Relaxed surfaces of Ba3Rb2Ag18 (R-3m)

Miller indices refer to the conventional cell with roughly a = 5.7 Å, c = 59.2 Å. A slab's termination, or an adsorbate's site, needn't be the most stable one. Unless it was free, the lattice is the bulk crystal's, which may come from another functional.

A (11-23) slab (72 Ag, 12 Ba and 8 Rb atoms), relaxed in r2SCAN+rVV10 with the first 38 atoms held:
92
Lattice="9.9401 0 0 -1.6567 19.8497 0 0 0 28.5887" pbc="T T F"
Ag 2.485 0.83 12.122
Ag 7.455 0.83 12.121
Ag 3.313 11.356 12.209
Ba 8.283 13.544 12.529
Ag 1.657 13.64 12.543
Ag 4.97 13.639 12.543
Ag 2.485 5.383 12.786
Ag 7.455 5.383 12.787
Ag 3.314 15.909 12.874
Ag 1.657 18.189 13.207
Ag 4.97 18.192 13.208
Ba 8.283 18.19 13.208
Ag 4.969 0.623 13.541
Ag 0.828 11.149 13.629
Ag 5.799 11.149 13.629
Ag 3.313 2.892 13.873
Ag 6.627 2.891 13.872
Ba 0 2.987 13.887
Ag 4.97 5.175 14.206
Ag 0.828 15.701 14.295
Ag 5.798 15.701 14.293
Rb 0 7.327 14.52
Rb 3.313 8.789 14.734
Ag 2.485 0.415 14.96
Ag 7.455 0.415 14.961
Ag 8.283 10.941 15.048
Ba 3.313 13.129 15.368
Ag 0 13.224 15.382
Ag 6.627 13.225 15.382
Ag 2.485 4.968 15.626
Ag 7.455 4.968 15.626
Ag 8.284 15.494 15.714
Ag 0 17.777 16.047
Ba 3.313 17.776 16.047
Ag 6.627 17.774 16.047
Ag -0.001 0.208 16.38
Ag 0.828 10.734 16.468
Ag 5.799 10.734 16.468
Rb 5.512 10.773 7.474
Ag 0.956 11.803 8.216
Rb 0.365 8.255 8.67
Ag 0.887 16.508 8.779
Ag 7.373 1.226 9.437
Ag 8.318 11.682 9.576
Ag -0.142 14.024 9.577
Ba 3.244 14.014 9.625
Ag 6.74 14.006 9.751
Ag 2.366 5.67 10.014
Ag 7.547 5.987 10.12
Ag 8.26 16.303 10.089
Ba 3.299 18.657 10.191
Ag -0.094 18.603 10.418
Ag 6.71 18.578 10.392
Ag 0.003 1.009 10.768
Ag 8.407 3.355 10.938
Ba 5.006 3.51 10.858
Ag 0.853 11.527 10.891
Ag 5.827 11.601 10.859
Ag 1.553 3.251 11.059
Rb 4.513 8.072 11.056
Ag 5.76 16.122 11.393
Ag 0.014 5.606 11.478
Ag 0.82 16.086 11.467
Rb 8.151 9.064 11.967
Ag 8.331 2.433 16.74
Ag 1.622 2.455 16.731
Ba 4.982 2.598 16.694
Ag 0.016 4.734 17.065
Ag 5.804 15.256 17.118
Ag 0.777 15.288 17.189
Rb 5.55 7.235 17.584
Ag 3.273 10.543 17.746
Ag 2.483 0.006 17.774
Ag 5.852 19.802 17.861
Ag 1.741 12.828 18.131
Ba 8.229 12.623 18.319
Ag 4.807 12.804 18.322
Ag 2.529 4.524 18.375
Ag 7.523 4.481 18.413
Ag 3.281 15.103 18.496
Rb 0.741 7.809 18.872
Ag 1.739 17.363 18.852
Ag 4.886 17.359 18.857
Ba 8.284 17.333 19.077
Ag 3.331 19.636 19.147
Ag 5.726 10.352 19.16
Ag 6.547 2.05 19.423
Ag 3.422 2.082 19.519
Ag 5.008 4.339 19.555
Ba 0.046 2.189 19.715
Ag 5.884 14.885 19.815
Ag 0.725 19.494 20.462

A (11-23) slab (72 Ag, 12 Ba and 8 Rb atoms), relaxed in r2SCAN+rVV10 with the first 36 atoms held:
92
Lattice="9.9401 0 0 -1.6567 19.8497 0 0 0 27.922" pbc="T T F"
Ag 1.657 19.019 11.875
Ag 4.97 19.021 11.875
Ba 8.283 19.02 11.875
Ag 4.969 1.452 12.208
Ag 0.828 11.978 12.296
Ag 5.799 11.978 12.296
Ag 3.313 3.722 12.54
Ag 6.627 3.721 12.54
Ba 0 3.817 12.554
Ag 4.97 6.005 12.874
Ag 0.828 16.531 12.962
Ag 5.798 16.531 12.961
Rb 0 8.157 13.188
Rb 3.313 9.619 13.402
Ag 2.485 1.245 13.627
Ag 7.455 1.245 13.629
Ag 8.283 11.771 13.716
Ba 3.313 13.959 14.036
Ag 0 14.054 14.049
Ag 6.627 14.055 14.05
Ag 2.485 5.797 14.293
Ag 7.455 5.798 14.293
Ag 8.284 16.324 14.381
Ag 0 18.607 14.715
Ba 3.313 18.605 14.714
Ag 6.627 18.604 14.714
Ag -0.001 1.037 15.048
Ag 0.828 11.563 15.136
Ag 5.799 11.563 15.135
Ag 1.657 3.306 15.379
Ag 8.283 3.307 15.379
Ba 4.97 3.402 15.393
Ag 0 5.59 15.713
Ag 0.828 16.116 15.8
Ag 5.798 16.116 15.801
Rb 4.97 7.742 16.027
Ag 7.355 2.051 8.107
Ba 3.291 14.614 8.306
Ag 8.254 12.594 8.381
Ag -0.114 14.865 8.503
Ag 6.715 14.89 8.488
Ag 7.492 6.604 8.822
Ag 8.279 17.153 8.826
Ba 3.311 19.517 8.94
Ag 6.719 19.434 9.045
Rb 2.625 9.101 9.085
Ag -0.106 19.425 9.154
Ag 0.027 1.855 9.415
Ag 5.737 12.455 9.516
Ag 8.44 4.143 9.595
Ba 5.015 4.325 9.607
Ag 0.794 12.39 9.557
Ag 1.563 4.132 9.787
Ag 0.898 16.969 10.028
Ag 5.716 16.993 10.019
Ag 0.025 6.4 10.206
Rb 7.706 9.704 10.37
Ag 2.535 1.682 10.738
Ag 7.453 1.691 10.806
Ag 3.299 12.206 10.861
Ba 8.271 14.359 11.232
Ag 1.681 14.508 11.195
Ag 4.928 14.517 11.207
Ag 2.472 6.184 11.503
Ag 7.439 6.164 11.51
Ag 3.312 16.781 11.455
Ag 3.304 11.323 16.436
Ag 2.485 0.837 16.464
Ag 7.483 0.82 16.519
Rb 8.597 8.963 16.63
Ag 1.77 13.628 16.936
Ag 2.455 5.387 17.046
Ag 4.853 13.572 16.977
Ag 7.417 5.333 17.064
Ba 8.263 13.464 17.124
Ag 3.325 15.912 17.174
Ag 4.876 18.211 17.53
Ag 1.771 18.186 17.625
Ag 4.989 0.644 17.83
Ag 5.699 10.916 17.797
Ba 8.294 18.128 17.761
Ag 0.929 11.175 17.885
Ag 6.509 2.928 18.165
Ba 0.05 2.912 18.299
Ag 3.434 2.923 18.343
Ag 4.943 5.233 18.405
Ag 0.781 15.714 18.501
Ag 5.856 15.711 18.493
Ag 2.431 0.455 19.166
Rb 2.99 8.709 19.331
Ag 2.296 5.146 19.713
Rb 8.207 6.502 20.223

A (20-25) slab (90 Ag, 15 Ba and 10 Rb atoms), relaxed in r2SCAN+rVV10 with the first 46 atoms held:
115
Lattice="5.7389 0 0 -2.8695 40.1463 0 0 0 29.2596" pbc="T T F"
Ba 0 20.586 12.255
Ag 0 35.988 12.394
Ag 2.869 18.329 12.731
Ag -1.435 38.403 12.732
Ag 1.435 38.403 12.732
Rb 2.869 9.912 12.813
Ag 2.869 25.428 12.927
Ag 0 0.685 13.066
Ba 0 15.991 13.224
Ag 0 7.784 13.262
Ag -1.435 27.857 13.262
Ag 1.435 27.857 13.262
Ba 2.869 5.62 13.718
Ag 2.869 13.827 13.681
Ag -1.435 33.901 13.68
Ag 1.435 33.901 13.68
Ag 2.869 20.926 13.877
Ag 2.869 36.329 14.015
Rb 0 11.7 14.129
Ag 0 3.282 14.212
Ag -1.435 23.355 14.211
Ag 1.435 23.355 14.211
Ag 0 25.769 14.549
Ba 2.869 1.025 14.687
Ag 2.869 16.428 14.825
Ag 1.434 18.842 15.163
Ag 4.305 18.842 15.163
Rb 2.869 30.498 15.245
Ag 2.869 38.915 15.162
Ag 0 5.868 15.359
Ag 0 21.271 15.497
Ag 1.435 8.297 15.693
Ag 4.304 8.297 15.693
Ag 0 28.37 15.693
Ba 0 36.577 15.656
Ag 1.435 14.34 16.112
Ag 4.304 14.34 16.112
Ba 2.869 26.206 16.15
Ag 2.869 34.413 16.112
Ag 0 1.366 16.308
Ag 0 16.769 16.447
Ag 1.434 3.795 16.642
Ag 4.305 3.795 16.642
Ag 0 23.868 16.643
Rb 0 32.286 16.561
Ag 2.869 6.209 16.98
Rb 0 8.655 7.168
Ag -0.001 24.302 8.201
Ba 2.867 14.944 8.352
Ag 2.87 6.826 8.49
Ag -1.406 26.677 8.577
Ag 1.407 26.677 8.577
Ba 0 4.533 8.734
Ag -0.002 12.805 8.902
Ag 0 19.816 9.158
Rb 2.869 10.552 9.258
Ag 2.869 2.282 9.38
Ag -1.395 22.209 9.396
Ag 1.395 22.21 9.396
Ag 2.87 24.542 9.469
Rb 0.001 29.651 9.568
Ba 2.87 40.097 9.659
Ag -0.002 15.36 10.009
Ag 1.419 17.724 10.295
Ag 4.319 17.725 10.295
Ag 0 37.898 10.341
Ag 2.869 20.094 10.397
Ag 2.87 4.868 10.509
Ba 2.87 35.521 10.66
Ag 1.406 7.29 10.819
Ag 4.332 7.29 10.821
Ag 2.87 27.362 10.861
Ag 1.448 13.281 11.274
Ag 4.289 13.281 11.274
Ba 0 25.169 11.269
Ag 0.002 33.371 11.328
Ag 2.869 0.342 11.435
Ag 2.87 15.71 11.572
Ag 1.417 2.759 11.746
Ag 4.323 2.759 11.745
Rb 2.872 31.147 11.744
Ag 2.869 22.809 11.76
Ag 0 5.18 12.079
Ba 2.87 21.61 17.156
Ag 2.87 37.119 17.431
Rb 0.002 11.062 17.63
Ag 0 19.371 17.615
Ag -1.423 39.466 17.557
Ag 1.423 39.466 17.556
Ag 2.87 1.744 17.919
Ag -1.479 28.815 17.991
Ag 1.479 28.815 17.991
Ag 2.869 8.816 18.053
Ba 2.869 16.997 18.122
Ag 0 26.491 18.071
Ag -1.388 35.016 18.383
Ag 1.389 35.016 18.384
Ag 0 14.818 18.508
Ba 0 6.649 18.742
Ag 0 37.386 18.835
Ag 2.87 4.302 19.037
Ag 0 22.027 18.979
Ag -1.476 24.37 19.022
Ag 1.477 24.371 19.022
Ag 2.87 26.77 19.292
Ba 0 1.935 19.738
Rb 2.872 12.447 19.939
Ag 0 17.59 19.881
Ag 0.001 39.994 19.916
Ag 1.474 19.918 19.993
Ag 4.265 19.918 19.994
Ag 2.87 22.308 20.257
Ag 1.464 15.46 20.798
Ag 4.275 15.46 20.798
Ag 2.869 17.83 21.194

A (11-23) slab (72 Ag, 12 Ba and 8 Rb atoms), relaxed in r2SCAN+rVV10 with the first 38 atoms held:
92
Lattice="9.9401 0 0 -1.6567 19.8497 0 0 0 27.0436" pbc="T T F"
Ba 8.283 13.544 11.423
Ag 1.657 13.64 11.437
Ag 4.97 13.639 11.437
Ag 2.485 5.383 11.681
Ag 7.455 5.383 11.681
Ag 3.314 15.909 11.769
Ag 1.657 18.189 12.102
Ag 4.97 18.192 12.102
Ba 8.283 18.19 12.102
Ag 4.969 0.623 12.436
Ag 0.828 11.149 12.523
Ag 5.799 11.149 12.524
Ag 3.313 2.892 12.767
Ag 6.627 2.891 12.767
Ba 0 2.987 12.781
Ag 4.97 5.175 13.101
Ag 0.828 15.701 13.189
Ag 5.798 15.701 13.188
Rb 0 7.327 13.415
Rb 3.313 8.789 13.629
Ag 2.485 0.415 13.855
Ag 7.455 0.415 13.856
Ag 8.283 10.941 13.943
Ba 3.313 13.129 14.263
Ag 0 13.224 14.277
Ag 6.627 13.225 14.277
Ag 2.485 4.968 14.52
Ag 7.455 4.968 14.52
Ag 8.284 15.494 14.608
Ag 0 17.777 14.942
Ba 3.313 17.776 14.941
Ag 6.627 17.774 14.941
Ag -0.001 0.208 15.275
Ag 0.828 10.734 15.363
Ag 5.799 10.734 15.362
Ag 1.657 2.476 15.606
Ag 8.283 2.477 15.606
Ba 4.97 2.573 15.62
Rb 0.072 8.286 7.632
Ag 2.552 1.216 8.333
Ag 7.384 1.219 8.336
Ag 8.294 11.693 8.593
Ba 3.311 13.785 8.564
Ag -0.096 14.009 8.712
Ag 6.757 14.037 8.68
Ag 2.312 5.79 8.939
Ag 7.501 5.967 9.019
Ag 8.296 16.31 9.05
Ba 3.315 18.694 9.126
Rb 4.511 8.37 9.154
Ag -0.088 18.586 9.276
Ag 6.718 18.579 9.276
Ag -0.009 1.021 9.633
Ba 4.965 3.528 9.699
Ag 0.842 11.507 9.747
Ag 5.801 11.61 9.745
Ag 8.39 3.355 9.842
Ag 1.531 3.313 9.88
Ag 0.912 16.133 10.265
Ag 5.726 16.129 10.266
Ag -0.019 5.606 10.396
Ag 2.479 0.853 11.039
Ag 7.462 0.86 11.038
Rb 7.98 9.004 10.971
Ag 3.315 11.359 11.068
Ag -0.001 4.758 15.975
Ag 0.835 15.264 16.005
Ag 5.792 15.257 16.006
Rb 5.273 7.112 16.072
Ag 3.332 10.511 16.648
Ag 0.745 19.833 16.779
Ag 5.871 19.837 16.778
Ag 1.782 12.804 17.163
Ag 4.864 12.761 17.201
Ag 7.452 4.507 17.299
Ag 2.472 4.609 17.297
Ba 8.288 12.588 17.344
Ag 3.323 15.095 17.41
Ag 1.744 17.38 17.768
Ag 4.879 17.387 17.767
Rb 8.742 7.746 17.89
Ba 8.282 17.272 17.918
Ag 5.752 10.149 18.025
Ag 3.301 19.656 17.994
Ag 1.001 10.327 18.105
Ag 3.409 2.107 18.331
Ag 6.496 2.08 18.363
Ba 0.003 2.331 18.48
Ag 4.96 4.423 18.451
Ag 0.761 14.9 18.711
Ag 5.869 14.897 18.708
Rb 3.241 7.831 19.412

A (11-29) slab (72 Ag, 12 Ba and 8 Rb atoms), relaxed in r2SCAN+rVV10 with the first 39 atoms held:
92
Lattice="9.9401 0 0 -1.6567 21.4449 0 0 0 26.9449" pbc="T T F"
Ag 0.828 16.453 11.355
Ag 5.798 16.453 11.354
Ba 3.313 13.688 11.709
Ag 0 13.777 11.748
Ag 6.627 13.777 11.748
Ag 3.313 21.253 11.892
Rb 4.97 7.166 11.983
Ag 0.828 11.087 12.136
Ag 5.799 11.087 12.135
Ag 2.485 4.598 12.424
Ag 7.455 4.598 12.425
Rb 8.283 8.52 12.577
Ag 8.284 15.877 12.668
Ag 3.313 1.909 12.812
Ag 6.627 1.908 12.812
Ba 0 1.997 12.851
Ag 0.829 20.677 13.205
Ag 5.799 20.677 13.206
Ag 3.313 10.511 13.45
Ag 0 17.99 13.595
Ba 3.313 17.989 13.594
Ag 6.627 17.988 13.594
Ag 4.97 4.022 13.739
Ag 0.828 15.302 13.982
Ag 5.798 15.301 13.983
Ba 8.283 12.536 14.337
Ag 1.657 12.626 14.376
Ag 4.97 12.625 14.376
Ag 8.283 20.101 14.52
Rb 0 6.014 14.612
Ag 0.828 9.935 14.763
Ag 5.799 9.935 14.764
Ag 2.485 3.446 15.053
Ag 7.455 3.447 15.052
Rb 3.313 7.368 15.205
Ag 3.314 14.725 15.297
Ag 1.657 0.756 15.44
Ag 8.283 0.757 15.44
Ba 4.97 0.845 15.479
Ag 7.341 1.373 8.105
Ba 3.349 20.202 8.15
Rb 7.613 9.308 8.354
Ag 6.788 20.189 8.38
Ag 3.296 12.772 8.502
Ag -0.152 20.176 8.477
Ag 0.816 17.628 8.802
Ag 5.818 17.643 8.805
Ba 8.272 14.955 8.929
Ag 1.739 14.975 9.062
Ag 4.882 14.965 9.069
Ag 0.005 0.908 9.318
Rb 2.729 9.413 9.632
Ag 0.781 12.342 9.554
Ag 5.758 12.283 9.596
Ag 2.421 5.728 9.931
Ba 4.988 3.272 10.027
Ag 7.558 5.847 9.962
Ag 3.316 17.063 10.049
Ag 8.4 3.111 10.095
Ag 1.54 3.048 10.176
Ag 2.512 0.436 10.531
Ag 7.464 0.401 10.618
Ag 8.277 11.72 10.806
Ag 1.695 19.197 10.932
Ba 8.285 19.092 11.013
Ag 4.928 19.178 10.956
Ag 0.005 5.151 11.222
Ag 0.829 19.527 15.817
Ag 5.825 19.484 15.866
Ag 8.267 9.377 15.991
Ag 4.876 16.833 16.232
Ag 1.755 16.788 16.32
Ag 0.021 2.825 16.377
Ba 8.283 16.831 16.445
Ag 5.821 14.146 16.549
Ag 0.802 14.119 16.553
Ag -0.073 11.441 17.001
Ag 6.681 11.478 16.997
Ba 3.3 11.338 17.126
Ag 3.323 18.965 17.073
Ag 0.74 8.706 17.224
Ag 5.817 8.83 17.259
Rb 5.59 5.183 17.546
Ag 2.542 2.3 17.593
Ag 7.53 2.262 17.634
Ag 8.285 13.598 17.604
Ag 4.884 21.076 17.97
Ag 1.784 21.086 18.094
Ba -1.603 21.178 18.244
Ag 0.732 18.506 18.336
Ag 5.017 1.834 18.674
Rb 0.691 5.25 18.832
